Relaxed structures from a DFT study of the asymmetric 12.7° tilt grain boundary about [110], (-6 6 7)/(-7 7 5) in CsCl-type RuAl

They can include metastable forms and reference structures, such as a clean host or a free molecule. Learned potentials proposed many of the starting structures, and made any amorphous part.

A form of the boundary (188 Al and 188 Ru atoms), relaxed in r2SCAN:
376
Lattice="4.2186 0 0.0013 2.1093 23.298 -0.0031 -0.007 2.8298 51.2164" pbc="T T T"
Ru 0 0 0
Ru 2.11 3.664 0.161
Al 2.109 13.48 0.158
Ru 4.219 7.311 0.459
Al 4.218 17.147 0.525
Ru 2.11 10.972 0.801
Al 2.109 20.791 0.761
Al 2.11 1.153 0.903
Al 4.219 4.811 1.096
Ru 4.218 14.651 1.123
Al 2.11 8.47 1.447
Ru 2.108 18.29 1.487
Al 4.219 12.136 1.747
Ru 4.219 21.938 1.672
Ru 4.22 2.307 1.814
Ru 2.11 5.971 2.067
Al 2.109 15.804 2.13
Ru 4.219 9.626 2.4
Al 4.218 19.444 2.433
Al 2.11 23.091 2.574
Al 2.111 3.461 2.718
Ru 2.11 13.3 2.711
Al 4.219 7.132 3.042
Ru 4.218 16.958 3.13
Al 2.11 10.785 3.353
Ru 2.109 20.584 3.353
Ru 2.111 0.945 3.471
Ru 4.22 4.63 3.662
Al 4.22 14.461 3.659
Ru 2.11 8.281 4.017
Al 2.109 18.111 4.12
Ru 4.219 11.958 4.291
Al 4.219 21.733 4.26
Al 4.22 2.103 4.361
Al 2.11 5.79 4.638
Ru 2.11 15.63 4.731
Al 4.22 9.45 4.968
Ru 4.218 19.241 5.055
Ru 2.11 22.88 5.15
Al 2.11 13.106 5.249
Ru 2.111 3.283 5.254
Ru 4.22 6.955 5.625
Al 4.219 16.806 5.811
Ru 2.111 10.601 5.897
Al 2.11 0.75 6.016
Al 2.11 20.375 5.974
Al 4.22 4.448 6.177
Ru 4.219 14.311 6.189
Al 2.111 8.122 6.617
Al 4.22 11.747 6.815
Ru 2.11 17.895 6.788
Ru 4.22 1.931 6.893
Ru 4.219 21.525 6.864
Ru 2.111 5.648 7.216
Al 2.11 15.455 7.382
Ru 4.22 9.256 7.546
Al 2.111 3.113 7.728
Al 4.219 19.014 7.737
Al 2.11 22.692 7.714
Ru 2.111 12.897 7.787
Al 4.22 6.829 8.264
Al 2.111 10.361 8.443
Al 4.221 14.005 8.536
Ru 2.111 0.575 8.551
Ru 4.219 16.493 8.582
Ru 2.11 20.197 8.615
Ru 4.22 4.347 8.678
Ru 2.111 7.917 9.273
Al 4.22 1.76 9.377
Ru 4.22 11.533 9.409
Al 2.11 17.699 9.541
Al 4.22 21.391 9.468
Al 2.111 5.496 9.795
Al 4.22 9.044 10.123
Ru 2.111 2.955 10.185
Al 2.11 12.532 10.181
Ru 2.111 22.618 10.279
Ru 4.22 18.942 10.415
Ru 2.11 15.155 10.629
Al 4.22 4.073 10.997
Al 4.219 13.896 10.977
Al 4.22 23.844 11.102
Ru 4.22 6.606 11.163
Ru 2.11 10.222 11.163
Al 2.11 20.202 11.258
Al 4.219 16.621 11.578
Ru 4.221 1.792 11.891
Al 2.111 7.803 11.877
Ru 4.219 11.647 12.013
Ru 4.22 21.495 12.068
Ru 2.11 17.849 12.329
Al 2.111 3.091 12.624
Al 2.11 13.093 12.697
Ru 4.221 9.219 12.811
Al 2.111 22.764 12.861
Al 4.22 19.176 13.103
Ru 4.219 14.403 13.227
Ru 4.221 4.482 13.281
Ru 2.111 0.785 13.641
Ru 2.111 10.676 13.638
Al 2.112 5.729 13.703
Al 2.11 15.719 13.772
Ru 2.111 20.476 13.905
Ru 4.221 7.107 14.078
Al 4.22 2.142 14.373
Ru 4.219 16.974 14.368
Al 4.22 12.109 14.501
Al 4.22 21.785 14.668
Al 2.112 8.437 14.906
Ru 2.111 3.495 15.036
Ru 2.11 13.407 15.104
Al 2.11 18.243 15.072
Ru 2.111 23.135 15.425
Ru 4.22 9.755 15.48
Al 4.221 4.846 15.711
Al 4.219 14.725 15.78
Ru 4.22 19.548 15.813
Al 2.112 1.198 16.153
Ru 2.111 6.208 16.185
Al 2.111 11.1 16.292
Ru 2.11 16.027 16.376
Al 2.111 20.862 16.523
Al 4.221 7.52 16.819
Ru 4.221 2.533 16.856
Ru 4.219 12.408 16.988
Al 4.22 17.312 17.029
Ru 4.221 22.204 17.255
Al 2.112 3.919 17.51
Ru 2.111 8.843 17.476
Al 2.111 13.75 17.646
Ru 2.111 18.632 17.723
Al 2.111 23.54 17.972
Ru 4.221 5.254 18.146
Al 4.221 10.138 18.164
Ru 4.22 15.068 18.311
Al 4.221 19.941 18.415
Ru 2.111 1.596 18.67
Al 2.112 6.575 18.752
Ru 2.112 11.466 18.863
Al 2.111 16.379 18.961
Ru 2.112 21.27 19.117
Al 4.221 2.953 19.356
Ru 4.222 7.886 19.409
Al 4.221 12.794 19.538
Ru 4.221 17.696 19.633
Al 4.221 22.603 19.816
Ru 2.112 4.281 20.014
Al 2.112 9.197 20.067
Ru 2.112 14.115 20.203
Al 2.112 19.009 20.314
Ru 2.112 23.944 20.512
Al 4.221 5.61 20.675
Ru 4.222 10.52 20.75
Al 4.221 15.432 20.873
Ru 4.221 20.334 20.997
Al 2.112 1.989 21.203
Ru 2.113 6.932 21.317
Al 2.112 11.844 21.424
Ru 2.112 16.75 21.538
Al 2.112 21.662 21.684
Ru 4.221 3.316 21.883
Al 4.222 8.25 21.976
Ru 4.222 13.161 22.098
Al 4.221 18.068 22.211
Ru 4.221 22.994 22.372
Al 2.112 4.653 22.55
Ru 2.113 9.573 22.643
Al 2.112 14.484 22.767
Ru 2.112 19.391 22.886
Al 2.112 24.326 23.06
Ru 4.222 5.979 23.214
Al 4.222 10.892 23.319
Ru 4.222 15.802 23.438
Al 4.221 20.716 23.562
Ru 2.112 2.364 23.745
Al 2.113 7.303 23.875
Ru 2.113 12.213 23.988
Al 2.113 17.123 24.107
Ru 2.113 22.044 24.244
Al 4.222 3.698 24.424
Ru 4.223 8.624 24.541
Al 4.222 13.534 24.664
Ru 4.222 18.444 24.78
Al 4.222 23.374 24.923
Ru 2.113 5.027 25.095
Al 2.114 9.945 25.212
Ru 2.113 14.855 25.332
Al 2.113 19.766 25.448
Ru 2.113 24.709 25.605
Al 4.223 6.353 25.769
Ru 4.223 11.265 25.885
Al 4.222 16.175 26.005
Ru 4.223 21.093 26.122
Al 2.114 2.746 26.293
Ru 2.114 7.675 26.437
Al 2.114 12.586 26.553
Ru 2.113 17.495 26.676
Al 2.114 22.421 26.793
Ru 4.224 4.075 26.973
Al 4.224 8.996 27.109
Ru 4.223 13.906 27.229
Al 4.223 18.817 27.342
Ru 4.224 23.756 27.472
Al 2.115 5.404 27.655
Ru 2.115 10.318 27.779
Al 2.114 15.227 27.897
Ru 2.114 20.141 28.003
Al 4.224 1.793 28.156
Ru 4.224 6.729 28.33
Al 4.224 11.636 28.45
Ru 4.223 16.546 28.574
Al 4.224 21.466 28.667
Ru 2.115 3.125 28.845
Al 2.115 8.051 29.006
Ru 2.114 12.959 29.119
Al 2.114 17.87 29.241
Ru 2.115 22.803 29.334
Al 4.224 4.458 29.532
Ru 4.224 9.369 29.679
Al 4.224 14.275 29.793
Ru 4.224 19.188 29.9
Al 4.224 24.131 30.013
Ru 2.115 5.786 30.219
Al 2.115 10.687 30.344
Ru 2.114 15.6 30.466
Al 2.115 20.51 30.542
Ru 4.224 2.176 30.705
Al 4.225 7.111 30.903
Ru 4.224 12.005 31.014
Al 4.224 16.923 31.149
Ru 4.224 21.839 31.202
Al 2.115 3.516 31.4
Ru 2.116 8.423 31.584
Al 2.115 13.326 31.679
Ru 2.114 18.234 31.808
Al 2.115 23.166 31.861
Ru 4.225 4.85 32.1
Al 4.225 9.741 32.256
Ru 4.224 14.653 32.354
Al 4.224 19.545 32.465
Ru 4.225 24.523 32.547
Al 2.116 6.179 32.802
Ru 2.116 11.052 32.905
Al 2.115 15.982 33.053
Ru 2.115 20.865 33.071
Al 4.225 2.58 33.245
Ru 4.225 7.488 33.494
Al 4.226 12.37 33.571
Ru 4.225 17.276 33.741
Al 4.224 22.201 33.707
Ru 2.115 3.916 33.962
Al 2.117 8.808 34.188
Ru 2.117 13.712 34.229
Al 2.115 18.6 34.398
Ru 2.115 23.587 34.361
Al 4.225 5.258 34.694
Ru 4.226 10.093 34.841
Al 4.226 15.019 34.925
Ru 4.225 19.912 35.032
Al 4.224 24.922 35.064
Ru 2.116 6.572 35.404
Al 2.117 11.395 35.437
Al 2.115 21.274 35.506
Ru 2.116 16.364 35.737
Ru 4.225 2.984 35.792
Al 4.226 7.877 36.145
Ru 4.226 12.712 36.112
Ru 4.225 22.625 36.18
Al 4.224 17.682 36.311
Al 2.116 4.335 36.548
Al 2.116 14.011 36.715
Ru 2.117 9.146 36.849
Al 2.116 23.978 36.843
Ru 2.115 19.013 37.139
Ru 4.225 5.644 37.311
Al 4.226 10.401 37.445
Al 4.224 20.391 37.514
Ru 4.225 15.444 37.579
Ru 4.225 25.335 37.575
Ru 2.115 21.638 37.936
Ru 2.117 11.716 37.99
Al 2.116 6.944 38.114
Al 4.225 3.355 38.355
Ru 2.115 16.901 38.406
Al 4.226 13.027 38.52
Al 4.225 23.028 38.593
Ru 4.226 8.271 38.888
Ru 2.116 4.625 39.149
Ru 2.117 14.473 39.204
Al 4.225 18.317 39.339
Ru 2.116 24.328 39.326
Al 2.117 9.499 39.639
Al 4.226 5.918 39.959
Al 2.116 2.275 40.114
Ru 4.226 15.897 40.054
Ru 2.117 19.514 40.054
Al 2.117 12.223 40.24
Al 2.116 22.047 40.22
Ru 4.226 10.965 40.588
Ru 2.117 7.177 40.801
Ru 4.225 3.502 40.938
Al 4.226 13.587 41.036
Ru 4.225 23.165 41.032
Al 2.116 17.076 41.094
Al 4.226 20.624 41.422
Al 2.116 4.729 41.749
Al 4.226 8.421 41.675
Ru 2.116 14.586 41.808
Al 2.116 24.359 41.84
Ru 4.225 18.202 41.944
Ru 2.116 21.773 42.539
Ru 4.226 5.922 42.602
Ru 2.117 9.626 42.635
Al 2.115 12.115 42.681
Ru 4.225 25.545 42.666
Al 4.225 15.759 42.774
Al 2.116 19.29 42.953
Ru 4.225 13.222 43.43
Al 4.226 3.427 43.503
Al 2.117 7.106 43.479
Al 4.226 23.006 43.489
Ru 2.116 16.864 43.671
Al 4.226 10.664 43.835
Ru 4.226 20.471 44.001
Ru 2.117 24.189 44.324
Ru 2.117 4.595 44.353
Ru 4.227 8.225 44.429
Al 2.116 14.372 44.402
Al 4.225 17.997 44.6
Ru 2.117 11.809 45.027
Al 2.116 21.671 45.04
Al 4.226 5.744 45.243
Al 4.226 25.37 45.201
Ru 4.225 15.519 45.319
Al 2.117 9.313 45.406
Ru 2.117 19.165 45.591
Al 4.226 13.014 45.968
Ru 4.225 22.836 45.963
Ru 4.226 3.24 46.067
Ru 2.118 6.878 46.162
Al 2.116 16.669 46.249
Ru 4.226 10.489 46.486
Al 4.226 20.33 46.579
Ru 2.117 14.162 46.926
Al 2.116 24.016 46.856
Al 2.117 4.387 46.957
Al 4.227 8.009 47.096
Ru 4.226 17.839 47.199
Al 2.117 11.659 47.558
Ru 2.117 21.489 47.555
Ru 4.226 25.175 47.746
Ru 4.227 5.536 47.864
Al 4.226 15.335 47.864
Ru 2.118 9.161 48.087
Al 2.117 18.987 48.175
Ru 4.227 12.82 48.506
Al 4.226 22.658 48.499
Al 4.226 3.029 48.643
Al 2.118 6.676 48.784
Ru 2.117 16.493 48.817
Al 4.227 10.315 49.087
Ru 4.226 20.148 49.15
Ru 2.116 23.812 49.403
Ru 2.117 4.181 49.545
Al 2.117 13.984 49.47
Ru 4.228 7.83 49.73
Al 4.226 17.65 49.77
Ru 2.118 11.469 50.094
Al 2.117 21.309 50.121
Al 4.226 24.967 50.314
Ru 4.227 15.147 50.416
Al 4.227 5.329 50.456
Al 2.118 8.973 50.692
Ru 2.117 18.809 50.757
Al 4.227 12.639 51.059
Ru 4.226 22.456 51.056

A form of the boundary (178 Al and 178 Ru atoms), relaxed in r2SCAN:
356
Lattice="4.2186 0 0.0015 2.1093 23.298 -0.0086 -0.0044 4.243 48.5733" pbc="T T T"
Ru 2.109 0 0
Ru 4.219 3.637 0.157
Al 4.219 13.488 0.199
Ru 2.109 7.299 0.411
Al 2.11 17.162 0.548
Ru 4.219 10.978 0.79
Al 4.219 20.806 0.769
Al 4.219 1.142 0.912
Al 2.109 4.788 1.082
Ru 2.109 14.654 1.175
Al 4.218 8.462 1.369
Ru 4.219 18.314 1.497
Ru 2.11 21.946 1.688
Ru 2.11 2.285 1.828
Al 2.11 12.147 1.775
Ru 4.218 5.949 2.015
Al 4.219 15.818 2.149
Ru 2.109 9.636 2.359
Al 2.11 19.462 2.446
Al 4.219 23.089 2.602
Al 4.219 3.436 2.732
Ru 4.219 13.31 2.758
Al 2.109 7.109 2.943
Ru 2.11 16.975 3.129
Al 4.218 10.806 3.355
Ru 4.22 20.601 3.379
Ru 4.219 0.932 3.511
Ru 2.109 4.591 3.645
Al 2.11 14.472 3.732
Ru 4.219 8.289 3.906
Al 4.22 18.131 4.109
Ru 2.109 11.965 4.339
Al 2.11 21.745 4.303
Al 2.109 2.08 4.41
Al 4.219 5.752 4.547
Ru 4.22 15.642 4.717
Al 2.11 9.455 4.904
Ru 2.11 19.272 5.069
Ru 4.219 22.882 5.216
Ru 4.219 3.231 5.301
Al 4.219 13.126 5.322
Ru 2.109 6.929 5.459
Al 2.111 16.801 5.738
Ru 4.219 10.613 5.92
Al 4.22 20.411 6.023
Al 4.219 0.73 6.109
Al 2.109 4.395 6.178
Ru 2.11 14.299 6.284
Al 4.219 8.087 6.398
Ru 4.221 17.95 6.742
Al 2.11 11.795 6.917
Ru 2.11 21.55 6.94
Ru 2.109 1.875 6.996
Ru 4.219 5.565 7.066
Al 4.22 15.453 7.276
Ru 2.11 9.283 7.452
Al 4.219 3.034 7.85
Al 2.111 19.096 7.76
Al 4.22 22.689 7.845
Al 2.11 6.74 7.919
Ru 4.22 12.935 7.877
Ru 2.111 16.622 8.364
Al 4.22 10.464 8.526
Ru 2.11 4.191 8.703
Ru 4.22 20.23 8.694
Ru 2.11 23.839 8.725
Al 2.111 14.074 8.809
Ru 4.22 7.963 8.883
Al 4.219 5.353 9.534
Ru 2.111 11.527 9.507
Al 4.221 17.798 9.465
Al 2.111 1.711 9.579
Al 2.111 21.365 9.626
Ru 4.22 15.255 9.824
Al 2.11 9.086 10.019
Ru 4.22 2.888 10.407
Ru 2.11 6.524 10.361
Al 4.22 12.672 10.381
Ru 2.111 18.902 10.499
Ru 4.22 22.558 10.493
Al 2.111 16.444 10.991
Al 2.111 4.08 11.24
Al 4.219 7.61 11.182
Al 2.111 23.751 11.35
Ru 4.22 10.156 11.363
Ru 2.112 13.784 11.376
Al 4.221 20.078 11.431
Ru 4.221 5.295 12.034
Al 2.111 11.339 12.083
Ru 2.111 1.694 12.168
Al 4.221 15.073 12.168
Ru 2.111 21.324 12.302
Ru 4.22 17.548 12.371
Al 2.112 6.543 12.785
Al 4.221 2.938 12.974
Ru 4.221 12.705 13.025
Al 4.221 22.584 13.138
Al 2.112 18.874 13.292
Ru 4.222 7.921 13.464
Ru 2.112 4.221 13.768
Al 2.113 9.167 13.811
Ru 2.111 14.024 13.826
Ru 2.112 23.891 13.954
Ru 4.221 20.199 14.148
Ru 4.222 10.537 14.218
Al 4.222 5.554 14.512
Al 4.222 15.382 14.628
Al 2.112 1.888 14.747
Ru 2.113 16.655 14.779
Al 2.112 21.535 14.953
Al 2.113 11.783 15.074
Ru 2.113 6.9 15.183
Ru 4.222 3.227 15.522
Al 4.222 18.011 15.476
Ru 4.222 13.101 15.644
Ru 4.221 22.872 15.766
Al 4.222 8.226 15.87
Ru 2.112 19.29 16.136
Al 2.113 4.582 16.269
Ru 2.113 9.568 16.323
Al 2.112 14.459 16.392
Al 2.112 24.206 16.546
Al 4.222 20.598 16.864
Ru 4.222 5.904 16.984
Al 4.223 10.87 16.954
Ru 4.222 15.799 16.98
Ru 2.113 2.254 17.308
Al 2.113 17.113 17.487
Al 2.113 7.281 17.649
Ru 2.114 12.2 17.596
Ru 2.113 21.932 17.63
Al 4.222 3.597 18.058
Al 4.223 13.517 18.244
Ru 4.223 18.405 18.161
Ru 4.223 8.614 18.284
Al 4.222 23.261 18.38
Ru 2.114 4.951 18.779
Al 2.114 19.698 18.82
Al 2.114 9.934 18.873
Ru 2.114 14.856 18.875
Ru 2.113 24.603 19.134
Al 4.223 6.311 19.477
Ru 4.224 11.248 19.515
Al 4.223 16.161 19.52
Ru 4.223 21.017 19.538
Al 2.114 2.648 19.87
Ru 2.114 7.638 20.138
Al 2.114 12.573 20.139
Ru 2.114 17.475 20.117
Al 2.114 22.333 20.252
Ru 4.223 3.997 20.594
Al 4.223 8.967 20.797
Ru 4.224 13.882 20.789
Al 4.224 18.771 20.775
Ru 4.224 23.669 20.986
Al 2.114 5.346 21.311
Ru 2.114 10.29 21.416
Al 2.115 15.204 21.421
Ru 2.115 20.089 21.45
Al 2.115 25.008 21.712
Ru 4.224 6.671 21.999
Al 4.224 11.605 22.059
Ru 4.224 16.516 22.062
Al 4.224 21.402 22.14
Ru 2.115 3.05 22.432
Al 2.115 8.01 22.667
Ru 2.115 12.924 22.691
Al 2.115 17.828 22.693
Ru 2.115 22.735 22.851
Al 4.224 4.39 23.154
Ru 4.225 9.328 23.323
Al 4.224 14.24 23.336
Ru 4.225 19.145 23.358
Al 4.225 24.074 23.568
Ru 2.115 5.723 23.858
Al 2.116 10.649 23.959
Ru 2.115 15.558 23.969
Al 2.116 20.463 24.026
Ru 2.116 25.41 24.279
Al 4.224 7.058 24.549
Ru 4.225 11.964 24.606
Al 4.224 16.873 24.615
Ru 4.225 21.798 24.717
Al 2.116 3.448 25.007
Ru 2.116 8.377 25.217
Al 2.116 13.282 25.239
Ru 2.116 18.193 25.252
Al 2.116 23.132 25.421
Ru 4.225 4.787 25.724
Al 4.225 9.693 25.882
Ru 4.225 14.598 25.883
Al 4.225 19.512 25.908
Ru 4.225 24.471 26.143
Al 2.116 6.119 26.435
Ru 2.116 11.005 26.513
Al 2.116 15.916 26.516
Ru 2.116 20.851 26.576
Al 4.226 2.514 26.863
Ru 4.226 7.433 27.125
Al 4.226 12.317 27.154
Ru 4.226 17.232 27.159
Al 4.226 22.176 27.264
Ru 2.117 3.852 27.589
Al 2.117 8.75 27.8
Ru 2.116 13.64 27.786
Al 2.117 18.555 27.778
Ru 2.117 23.525 27.981
Al 4.226 5.189 28.323
Al 4.226 14.948 28.435
Ru 4.227 19.884 28.437
Ru 4.226 10.047 28.458
Al 4.227 24.874 28.705
Ru 2.117 6.505 29.037
Al 2.117 11.361 29.055
Ru 2.117 16.274 29.06
Al 2.118 21.21 29.098
Ru 4.227 2.919 29.441
Ru 4.227 12.666 29.7
Al 4.227 17.588 29.702
Al 4.227 7.824 29.755
Ru 4.227 22.571 29.796
Al 2.118 4.261 30.195
Al 2.118 14.004 30.331
Ru 2.117 18.907 30.291
Ru 2.118 9.117 30.414
Al 2.118 23.925 30.517
Ru 4.228 5.589 30.945
Al 4.227 20.241 30.926
Ru 4.227 15.322 30.979
Al 4.227 10.408 31.088
Ru 4.228 25.267 31.267
Ru 2.118 11.723 31.595
Al 2.118 16.651 31.621
Ru 2.118 21.617 31.591
Al 2.118 6.923 31.711
Al 4.228 3.316 32.029
Al 4.228 13.063 32.183
Ru 4.227 17.954 32.252
Al 4.228 22.94 32.306
Ru 4.228 8.231 32.439
Al 2.118 19.295 32.705
Ru 2.119 4.65 32.809
Ru 2.119 14.421 32.931
Al 2.118 9.51 33.099
Ru 2.119 24.295 33.053
Ru 4.227 20.622 33.392
Al 4.228 15.738 33.501
Al 4.228 5.986 33.622
Ru 4.228 10.867 33.796
Al 4.228 25.634 33.828
Al 2.118 12.14 33.947
Al 2.118 21.968 34.063
Ru 2.12 7.322 34.427
Ru 2.118 16.985 34.357
Ru 4.229 3.631 34.621
Ru 4.229 13.498 34.749
Al 4.227 18.355 34.764
Ru 4.228 23.301 34.807
Ru 2.118 19.601 35.111
Al 4.229 8.647 35.283
Al 2.12 4.937 35.437
Ru 2.119 14.817 35.55
Al 2.119 24.584 35.601
Al 4.228 20.979 35.79
Ru 2.12 9.974 36.204
Ru 4.229 6.198 36.273
Al 2.12 12.449 36.407
Ru 4.229 25.827 36.407
Al 4.23 16.183 36.491
Ru 2.119 22.227 36.541
Al 2.12 7.444 37.144
Al 4.229 3.77 37.225
Ru 4.229 13.738 37.199
Ru 2.121 17.365 37.212
Al 4.229 23.442 37.335
Al 2.121 19.912 37.393
Al 4.229 11.077 37.584
Ru 2.12 4.964 38.082
Ru 4.229 8.62 38.076
Al 2.12 14.85 38.194
Ru 4.23 20.997 38.214
Ru 2.12 24.633 38.168
Al 4.23 18.436 38.556
Ru 2.12 12.266 38.751
Al 4.229 6.157 38.949
Al 2.121 22.168 39.041
Al 4.23 25.81 38.996
Al 2.12 9.724 39.11
Ru 4.229 15.995 39.068
Ru 2.121 19.559 39.692
Al 4.23 13.448 39.766
Ru 4.23 3.682 39.85
Ru 2.12 7.292 39.881
Ru 4.231 23.331 39.872
Al 2.121 17.058 40.049
Ru 4.229 10.899 40.211
Al 2.121 4.833 40.73
Ru 2.12 14.587 40.698
Al 4.231 20.782 40.656
Al 2.121 24.487 40.725
Al 4.229 8.426 40.814
Ru 4.231 18.239 41.123
Al 2.12 12.069 41.299
Ru 2.122 21.956 41.509
Ru 4.23 5.972 41.635
Ru 4.231 25.646 41.579
Al 4.23 15.726 41.658
Ru 2.12 9.572 41.833
Al 2.121 19.435 42.177
Ru 4.23 13.223 42.29
Al 4.231 23.127 42.397
Al 2.122 26.791 42.466
Al 2.121 7.11 42.552
Ru 2.121 16.908 42.655
Al 4.229 10.721 42.837
Ru 4.231 20.593 43.116
Al 2.121 14.395 43.253
Ru 2.122 24.291 43.274
Ru 2.122 4.64 43.359
Ru 4.23 8.25 43.506
Al 4.231 18.066 43.671
Ru 2.121 11.88 43.858
Al 2.122 21.77 44.028
Ru 4.231 15.557 44.236
Al 4.231 25.442 44.165
Al 4.23 5.777 44.272
Al 2.121 9.39 44.466
Ru 2.122 19.233 44.669
Al 4.23 13.049 44.843
Ru 4.231 22.931 44.93
Ru 2.122 26.59 45.064
Ru 2.121 6.92 45.196
Al 2.122 16.715 45.22
Ru 4.23 10.547 45.446
Al 4.231 20.413 45.632
Ru 2.121 14.212 45.817
Al 2.122 24.085 45.843
Al 2.121 4.433 45.973
Al 4.23 8.059 46.129
Ru 4.231 17.886 46.216
Al 2.121 11.704 46.426
Ru 2.122 21.573 46.56
Ru 4.231 25.237 46.747
Al 4.23 15.374 46.8
Ru 4.231 5.576 46.887
Ru 2.121 9.208 47.078
Al 2.122 19.06 47.206
Ru 4.231 12.867 47.4
Al 4.231 22.733 47.493
Al 2.122 26.38 47.663
Al 2.121 6.715 47.806
Ru 2.121 16.544 47.785
Al 4.23 10.359 48.027
Ru 4.232 20.223 48.164
Al 2.122 14.034 48.376
Ru 2.122 23.884 48.418
